Relaxed structures: PbW on amorphous Al2O3

The learned potential PET-MAD made the oxide and the electrode by melting and quenching. DFT then relaxed the atoms toward forces of 0.1 eV/Å.

A periodic stack of oxide and electrode (Al58O87Pb27W26), relaxed in r2SCAN:
198
Lattice="10.5 0 0 0 10.5 0 0 0 28.591" pbc="T T T"
O 6.43 3.822 0.23
Al 3.061 6.14 0.202
O 9.238 4.73 0.299
Al 0.491 0.747 0.404
O 6.678 6.312 0.415
Al 5.965 2.123 0.492
O 3.09 4.424 0.541
O 4.191 1.689 0.646
O 1.897 10.109 0.8
Al 3.728 10.439 0.794
O 1.229 6.343 0.914
Al 2.886 2.841 1.024
Al 1.316 8.18 1.003
Al 5.855 7.848 1.133
Al 7.651 5.002 1.158
O 9.96 8.497 1.239
Al 10.355 5.485 1.466
O 4.263 6.904 1.498
O 5.126 9.668 1.595
O 10.345 1.389 1.915
O 6.426 1.664 2.12
O 8.94 6.331 2.22
O 8.25 9.982 2.518
O 6.807 7.889 2.604
O 2.118 8.081 2.632
Al 6.49 10.422 2.642
O 2.468 2.543 2.727
O 0.436 4.351 2.658
Al 8.657 8.199 2.669
O 7.554 4.332 2.765
Al 0.689 2.628 2.907
Al 3.454 6.843 3.114
Al 9.393 0.649 3.369
Al 6.812 2.904 3.531
O 2.862 5.256 3.681
Al 8.263 5.717 3.84
O 8.021 1.641 4.03
Al 1.254 8.634 4.049
O 5.073 3.19 4.064
Al 3.247 3.443 4.173
O 10.372 9.727 4.184
O 6.036 9.831 4.227
O 0.034 1.813 4.287
Al 1.017 5.21 4.285
O 8.6 7.589 4.371
Al 6.24 7.902 4.365
O 4.394 7.62 4.466
O 6.611 6.103 4.601
O 9.692 5.109 4.726
O 1.095 7.004 4.778
O 2.433 9.544 4.972
O 1.596 3.679 5.101
O 7.288 3.575 5.347
O 3.559 2.038 5.593
Al 8.116 1.982 5.836
Al 0.569 2.404 5.843
Al 5.222 2.749 5.887
Al 3.565 8.421 5.854
Al 2.914 0.463 5.976
Al 6.581 5.074 6.041
Al 10.284 10.098 6.038
Al 6.097 10.162 5.966
O 6.829 8.49 6.144
Al 8.425 7.668 6.164
O 8.814 0.413 6.252
O 6.353 1.392 6.28
O 1.176 0.794 6.458
Al 9.506 4.828 6.484
O 4.366 9.919 6.458
O 9.57 3.034 6.568
Al 0.971 7.14 6.634
O 10.065 8.387 6.641
O 5.209 4.287 6.717
O 8.074 5.929 6.747
O 2.545 7.697 7.005
O 0.37 5.63 7.126
Pb 4.323 1.288 9.736
Pb 4.37 4.962 9.806
Pb 9.832 4.687 10.013
Pb 9.851 0.913 10.067
Pb 7.124 7.159 10.168
Pb 7.077 2.825 10.509
Pb 1.676 6.751 10.681
Pb 1.759 2.784 10.802
Pb 4.402 8.323 11.5
Pb 9.912 8.528 11.632
W 4.4 3.057 12.225
W 5.726 0.627 12.419
W 5.919 5.442 12.38
W 8.4 5.55 12.449
W 3.191 0.511 12.523
W 8.241 0.464 12.519
W 9.652 2.822 12.496
W 3.253 5.423 12.798
W 0.672 0.625 12.976
W 0.59 4.945 13.013
W 7.18 8.388 13.107
W 7.03 3.035 13.55
W 2.056 2.864 13.843
W 2.11 8.79 13.89
W 4.913 6.977 14.283
W 9.23 7.007 14.309
W 4.56 9.495 14.5
W 4.582 1.589 14.636
W 9.624 9.581 14.598
W 4.679 4.232 14.747
W 9.516 1.622 14.827
W 7.082 0.325 14.859
W 9.544 4.277 14.901
W 7.068 5.538 14.874
W 2.015 0.358 15.254
Pb 2.043 5.921 15.499
W 7.056 8.24 15.586
Pb 7.046 2.869 16.48
Pb 0.74 8.454 16.834
Pb 3.191 2.939 16.87
Pb 5.142 0.052 17.239
Pb 5.246 5.789 17.245
Pb 8.987 6.163 17.238
Pb 0.01 2.94 17.347
Pb 8.855 0.026 17.49
Pb 1.757 0.443 18.413
Pb 6.91 8.171 18.654
Pb 3.484 8.237 18.766
Pb 2.246 5.245 18.942
Pb 6.869 3.494 19.514
Pb 3.803 2.517 19.867
Pb 9.745 4.654 19.914
Pb 6.483 0.509 20.21
O 3.641 8.59 21.369
O 0.441 2.633 21.508
O 6.668 7.012 21.655
O 0.774 9.91 21.874
O 2.024 5.17 22.008
Al 0.115 1.072 22.14
O 6.114 3.542 22.148
Al 5.034 7.797 22.113
Al 6.223 5.27 22.286
O 9.76 7.412 22.326
Al 2.305 9.18 22.346
O 9.047 0.344 22.398
Al 0.725 6.355 22.438
O 4.622 6.026 22.5
Al 1.094 3.73 22.658
Al 8.032 7.146 22.782
Al 9.722 9.225 22.866
O 1.845 7.6 23.114
Al 3.474 4.838 23.18
O 6.881 0.897 23.363
O 5.363 9.009 23.377
O 2.539 3.269 23.506
Al 6.003 2.451 23.609
O 7.461 5.664 23.601
O 8.072 8.674 23.606
O 0.215 5.025 23.661
O 2.62 10.23 23.773
Al 8.578 1.382 23.971
O 0.027 1.527 23.953
Al 6.901 9.84 24.247
O 4.793 3.859 24.275
O 4.628 1.299 24.388
O 7.652 2.973 24.434
O 0.036 9.398 24.434
Al 4.309 9.958 24.501
Al 2.448 7.287 24.739
Al 1.172 0.317 24.837
Al 3.441 2.489 24.818
O 3.2 5.732 24.76
Al 7.581 4.622 25.039
O 8.274 0.341 25.436
Al 0.197 5.391 25.372
O 3.447 8.515 25.475
O 0.893 7 25.584
O 2.037 1.645 25.68
O 5.816 9.761 25.67
Al 4.391 4.88 25.818
O 9.027 5.121 25.942
Al 0.038 8.554 25.967
O 6.232 4.93 26.182
O 3.512 3.435 26.399
O 1.286 9.758 26.5
O 0.773 4.266 26.655
Al 1.907 2.913 26.909
Al 8.371 1.044 27.043
O 9.324 8.094 27.043
Al 2.818 9.046 27.029
O 9.132 2.525 27.128
Al 9.585 4.102 27.301
O 4.28 5.889 27.395
Al 5.939 9.954 27.382
O 4.178 9.93 27.74
O 6.685 1.043 27.817
Al 5.844 5.251 27.886
O 9.476 0.121 28.172
O 2.472 7.827 28.205
O 6.964 8.888 28.447
Al 8.844 8.948 28.43
O 1.541 2.18 28.506

A periodic stack of oxide and electrode (Al58O87Pb27W26), relaxed in r2SCAN:
198
Lattice="10.5 0 0 0 10.5 0 0 0 28.2131" pbc="T T T"
O 4.44 2.685 0.043
O 10.022 7.674 0.144
O 5.787 0.163 0.174
O 3.793 5.627 0.15
O 6.591 4.422 0.271
Al 5.644 8.972 0.421
O 0.265 1.942 0.618
Al 4.92 4.329 0.564
Al 0.439 3.71 0.772
O 7.341 8.427 0.808
Al 5.531 1.586 1.044
Al 2.246 5.581 1.027
O 0.31 9.867 1.16
Al 7.751 3.858 1.408
O 4.239 8.71 1.393
O 7.226 2.11 1.632
O 2.014 3.929 1.672
O 9.502 4.238 1.66
O 1.52 6.911 1.898
Al 0.126 8.148 1.869
Al 0.632 0.867 2.022
O 4.614 4.332 2.357
O 4.561 1.715 2.539
O 9.089 7.231 2.574
Al 7.491 8.03 2.62
O 5.93 7.115 2.69
Al 7.926 0.983 2.815
O 2.141 1.316 2.78
Al 3.156 3.068 2.761
O 7.474 4.873 2.824
O 9.7 0.994 3.033
Al 4.415 8.044 2.954
O 7.333 9.812 3.08
Al 5.821 5.395 3.155
Al 9.202 5.489 3.181
Al 3.624 0.56 3.479
O 3.488 6.734 3.698
Al 1.67 6.883 3.722
O 0.731 8.486 3.659
O 0.356 5.631 3.933
O 4.202 9.479 4.024
O 2.617 3.637 4.405
O 7.714 1.55 4.458
O 7.388 7.869 4.709
Al 9.682 1.128 4.84
O 5.862 5.448 4.883
Al 7.393 9.6 4.903
O 3.614 1.302 5.066
O 10.174 2.786 5.082
O 8.705 5.346 5.073
Al 0.018 9.079 5.214
O 9.017 10.038 5.322
O 0.801 0.228 5.441
Al 1.189 3.532 5.578
Al 3.673 6.424 5.575
Al 7.295 6.369 5.602
O 1.912 6.642 5.556
Al 0.174 6.167 5.717
Al 3.687 3.029 5.788
Al 4.557 9.449 5.889
O 6.161 10.43 5.908
Al 6.792 1.731 5.958
Al 9.078 3.869 6.113
O 4.689 7.733 6.078
Al 2.295 0.773 6.207
O 5.441 2.864 6.156
O 10.062 7.705 6.154
O 3.924 4.825 6.413
Al 5.691 4.613 6.497
O 0.183 4.638 6.596
O 2.165 2.505 6.67
O 8.021 2.68 6.764
O 3.225 9.995 6.883
O 6.996 5.549 7.121
Pb 2.165 8.162 8.393
Pb 9.453 8.36 8.941
Pb 5.948 7.47 9.685
Pb 1.054 0.759 10.211
Pb 7.023 3.488 10.637
Pb 6.421 0.11 10.838
Pb 0.902 3.894 10.816
Pb 3.539 9.315 10.862
Pb 1.312 6.886 11.139
Pb 3.937 2.353 11.19
Pb 8.414 6.35 11.28
Pb 4.62 5.399 11.652
Pb 9.391 9.58 11.706
Pb 9.223 2.218 12.465
W 5.724 8.079 12.681
W 1.617 10.223 13.098
W 1.81 2.372 13.245
W 6.311 2.179 13.268
W 4.256 0.084 13.422
W 10.018 5.104 13.413
W 2.263 5.21 13.539
W 2.986 7.882 13.477
W 7.2 4.774 13.735
W 0.063 7.604 13.717
W 7.172 10.102 13.677
W 7.85 7.546 14.186
W 4.227 3.261 14.362
W 4.989 6.254 14.469
W 9.812 10.054 14.558
W 2.837 1.221 15.319
W 8.062 1.752 15.254
W 5.061 8.849 15.267
W 2.034 9.094 15.534
Pb 0.405 3.085 15.582
W 1.344 6.423 15.578
W 5.63 1.208 15.667
W 9.138 5.541 15.79
W 6.441 3.94 15.941
W 9.719 8.079 16.278
W 7.444 9.502 16.289
W 6.863 6.603 16.415
Pb 3.775 6.88 17.203
Pb 3.956 3.327 17.324
Pb 9.718 0.318 17.584
Pb 3.663 10.372 17.842
Pb 8.475 3.905 18.201
Pb 0.837 5.091 18.222
Pb 6.75 1.313 18.412
Pb 1.226 8.351 18.452
Pb 1.51 2.011 18.563
Pb 6.014 8.64 18.796
Pb 8.737 7.138 18.917
Pb 5.763 5.277 18.988
O 3.26 8.027 21.064
O 5.047 0.151 21.181
O 1.712 5.341 21.339
O 8.79 3.453 21.402
Al 2.074 6.968 21.671
Al 3.882 9.492 21.726
O 0.392 7.804 21.821
O 0.72 2.538 21.914
O 5.88 3.081 21.865
O 2.269 10.405 21.887
Al 7.378 4.138 21.967
O 7.37 5.973 21.991
Al 8.798 7.16 22.035
O 10.01 0.284 22.093
Al 6.008 1.262 22.058
Al 0.734 9.53 22.162
Al 9.488 2.127 22.264
O 3.094 2.917 22.331
Al 1.592 4.003 22.334
O 7.73 1.169 22.404
O 8.044 8.647 22.407
Al 2.019 1.502 22.537
Al 4.532 3.787 22.765
O 4.633 5.512 22.801
Al 8.513 10.187 22.891
Al 6.218 5.932 23.366
O 4.316 9.032 23.418
O 2.254 7.048 23.512
O 5.335 1.043 23.709
O 9.461 6.637 23.669
O 7.094 4.341 23.825
O 0.637 9.185 23.916
O 9.613 2.76 24.043
Al 0.584 7.429 23.985
O 1.457 1.232 24.209
O 1.562 4.141 24.163
Al 3.807 7.492 24.292
O 4.493 3.572 24.615
O 5.752 7.108 24.571
O 8.931 10.441 24.617
Al 4.723 10.153 24.795
Al 8.238 3.466 24.912
Al 0.225 0.054 24.987
Al 5.464 2.167 25.046
Al 0.748 2.685 25.047
Al 2.995 4.379 25.234
Al 9.123 6.3 25.401
O 7.186 2.09 25.611
O 3.511 6.059 25.631
O 6.406 9.75 25.551
O 0.296 6.844 25.701
O 3.589 8.894 25.71
Al 7.813 0.371 25.907
O 4.381 1.101 25.94
O 8.845 4.707 25.943
Al 6.46 8.012 25.863
O 10.458 1.538 26.197
O 2.315 3.122 26.334
O 8.121 7.582 26.286
O 0.675 9.638 26.481
Al 2.356 9.389 26.924
Al 3.285 1.824 27.11
Al 3.839 6.936 27.134
O 5.402 7.767 27.277
Al 0.713 6.865 27.371
O 8.747 10.286 27.36
Al 0.09 0.461 27.645
O 2.282 7.693 27.578
O 2.417 0.453 27.728
Al 8.61 8.539 27.787
O 0.945 5.22 28.044

A periodic stack of oxide and electrode (Al58O87Pb27W26), relaxed in r2SCAN:
198
Lattice="10.5 0 0 0 10.5 0 0 0 28.9257" pbc="T T T"
O 4.437 3.053 0.129
O 7.809 9.806 0.102
Al 3.61 1.467 0.186
Al 9.247 5.509 0.408
O 5.553 7.746 0.388
O 4.856 0.083 0.532
O 8.694 3.775 0.648
Al 2.128 5.825 0.591
Al 6.049 3.411 0.723
Al 4.106 8.864 0.726
O 1.099 9.808 0.736
Al 9.697 9.789 0.667
Al 6.565 0.191 0.966
O 9.727 1.019 0.971
O 6.963 1.923 0.96
O 0.412 5.42 0.976
O 8.092 6.58 0.984
O 2.701 7.377 1.2
Al 1.11 1.063 1.407
Al 6.494 6.638 1.514
O 5.652 4.995 1.619
Al 8.758 2.3 1.716
O 2.941 1.515 1.98
O 2.535 4.768 2.051
O 9.426 8.875 2.135
O 0.328 2.679 2.397
Al 0.803 4.4 2.477
O 3.94 9.148 2.507
O 6.717 9.906 2.607
Al 4.172 4.957 2.673
Al 2.942 7.751 2.906
Al 7.961 8.7 3.138
O 0.771 0.259 3.19
O 6.812 7.301 3.171
O 8.044 2.246 3.285
O 4.178 6.552 3.403
Al 0.13 9.137 3.429
Al 3.607 2.103 3.506
Al 5.174 9.843 3.611
O 4.504 3.662 3.783
O 5.055 1.096 3.883
O 0.023 4.85 3.908
O 1.469 8.008 3.852
Al 0.6 1.814 3.986
Al 6.815 1.643 4.353
O 2.149 2.594 4.481
Al 5.55 7.106 4.466
O 9.175 8.744 4.481
O 5.138 8.701 4.884
O 7.421 0.301 5.254
O 10.205 1.423 5.413
O 2.195 5.748 5.434
O 5.829 5.659 5.426
Al 5.144 4 5.535
O 6.486 2.858 5.611
Al 10.155 5.072 5.572
Al 1.466 7.309 5.594
Al 2.278 4.029 5.758
O 10.297 6.803 6.015
O 8.533 4.692 6.091
Al 9.072 8.093 6.143
Al 8.807 0.556 6.18
O 3.776 3.686 6.482
O 0.646 3.804 6.513
O 7.582 7.415 6.597
O 1.674 8.721 6.565
Al 7.162 5.772 6.67
Al 7.642 3.336 6.895
Al 0.08 2.207 7.017
O 9.53 9.62 6.967
O 8.767 2.039 7.305
Al 0.755 9.775 7.567
O 0.934 0.971 7.831
O 6.685 4.5 7.763
Pb 3.149 6.168 8.596
Pb 4.834 8.787 8.805
Pb 9.688 7.741 9.966
Pb 2.012 8.867 10.287
Pb 6.708 7.01 10.653
Pb 4.461 4.539 10.776
Pb 0.998 5.52 11.024
Pb 6.142 0.54 11.153
Pb 3.066 1.346 11.281
Pb 0.175 2.474 11.629
Pb 7.74 3.69 11.799
Pb 4.161 7.951 12.228
Pb 9.036 10.094 12.168
W 4.987 2.936 13.065
W 2.416 4.076 13.135
W 5.705 5.707 13.441
Pb 8.509 6.615 13.523
W 6.578 8.855 13.75
Pb 1.478 9.858 13.684
W 4.535 0.028 13.782
W 7.159 1.117 13.964
W 10.311 4.438 14.071
W 2.663 1.923 14.476
W 9.776 1.976 14.577
Pb 1.713 6.556 14.592
W 7.353 3.927 14.834
W 4.259 4.411 15.096
W 4.174 7.863 15.269
Pb 9.028 9.429 15.545
W 5.233 1.943 15.567
W 6.172 6.497 15.858
W 1.513 3.924 15.951
W 6.123 9.799 16.058
W 3.385 10.456 16.272
W 1.062 1.43 16.587
W 7.657 1.522 16.592
W 9.56 3.187 16.712
Pb 8.808 5.917 16.977
W 6.131 3.883 17.211
W 3.46 2.604 17.345
Pb 1.5 8.348 17.258
W 3.789 5.566 17.442
W 4.606 8.511 17.663
W 5.37 1.14 18.24
Pb 7.673 9.703 18.722
Pb 1.269 4.167 18.836
Pb 6.296 6.286 19.091
Pb 2.531 0.404 19.267
Pb 8.105 2.706 19.267
W 4.449 3.924 19.304
Pb 2.814 6.975 19.826
Pb 5.016 9.234 20.495
O 9.198 5.926 20.791
Pb 5.778 1.587 21.125
O 3.84 4.089 21.427
Al 10.012 4.634 21.634
Al 9.842 7.174 21.796
O 0.237 8.642 21.812
O 0.459 3.104 21.915
O 9.072 0.703 22.041
Al 2.321 3.099 22.059
O 2.743 1.435 22.157
O 6.325 5.85 22.44
O 0.517 5.847 22.5
O 8.627 3.824 22.617
Al 9.55 2.215 22.652
Al 4.71 5.054 22.682
O 8.441 8.018 22.707
Al 8.999 9.765 22.997
Al 1.18 8.84 23.233
O 2.852 9.361 23.216
O 3.72 6.452 23.282
Al 7.269 4.62 23.387
Al 7.035 7.206 23.384
Al 3.443 0.601 23.502
O 2.364 4.109 23.542
Al 1.997 5.871 23.572
O 5.699 3.862 23.815
O 5.822 8.266 24.041
Al 3.993 8.16 24.051
O 10.469 9.791 24.13
O 7.738 10.262 24.228
O 1.373 7.404 24.27
O 9.52 2.12 24.445
O 3.582 2.072 24.533
O 7.69 5.942 24.577
O 4.456 10.248 24.773
Al 6.175 9.88 24.96
Al 5.183 2.621 25.064
Al 2.712 3.602 25.245
Al 8.233 1.217 25.438
O 6.475 1.523 25.486
O 10.165 5.092 25.472
Al 10.153 3.315 25.649
O 2.308 5.479 25.556
Al 0.76 6.548 25.775
O 9.823 7.663 25.801
O 3.55 8.076 25.764
Al 10.264 9.428 25.831
O 1.314 2.701 26.052
Al 8.657 6.317 26.079
O 4.271 3.686 26.183
O 8.843 10.321 26.446
Al 3.975 9.721 26.592
O 8.804 2.678 26.672
O 5.767 9.289 26.724
O 1.188 10.113 26.688
Al 3.178 6.594 26.789
O 4.964 6.225 27.031
O 7.568 7.518 27.003
Al 1.825 1.274 27.074
O 3.548 0.884 27.207
O 1.494 7.187 27.335
Al 5.885 7.629 27.484
O 8.894 5.324 27.588
Al 8.316 9.023 27.56
Al 4.634 4.467 27.707
Al 8.133 3.748 27.849
O 6.433 4.077 28.032
Al 1.377 8.864 28.139
O 3.249 8.932 28.111
O 3.078 5.287 28.181
O 9.967 8.738 28.163
O 1.779 1.734 28.759
